Relaxed structures from a DFT study of gaseous Zr(NH2)4; name: tetraamidozirconium

They can include metastable forms and fragments. An ion may have rearranged or come apart. Learned potentials proposed many of the starting structures.

The neutral form of Zr(NH2)4 (8 H, 4 N and 1 Zr atoms, singlet), relaxed in ωB97X-D3(BJ):
13
pbc="F F F"
Zr 0 0 0
N 1.085 1.001 -1.424
H 1.362 0.601 -2.312
H 1.492 1.924 -1.348
N 0.686 -1.93 0.101
H 1.663 -2.189 0.054
H 0.132 -2.776 0.129
N 0.219 0.916 1.822
H -0.28 1.752 2.103
H 0.767 0.593 2.608
N -1.99 0.013 -0.498
H -2.741 -0.162 0.158
H -2.395 0.257 -1.391

The cation of Zr(NH2)4 (8 H, 4 N and 1 Zr atoms, charge +1, doublet), relaxed in ωB97X-D3(BJ):
13
pbc="F F F"
Zr 0.32 -0.023 0.041
N 1.134 1.03 -1.454
H 1.564 0.644 -2.29
H 1.256 2.038 -1.483
N 0.709 -1.984 0.108
H 1.094 -2.542 -0.649
H 0.625 -2.586 0.922
N 0.086 0.921 1.8
H 0.146 1.924 1.956
H -0.061 0.479 2.703
N -1.898 0.017 -0.478
H -2.589 -0.687 -0.205
H -2.385 0.769 -0.972
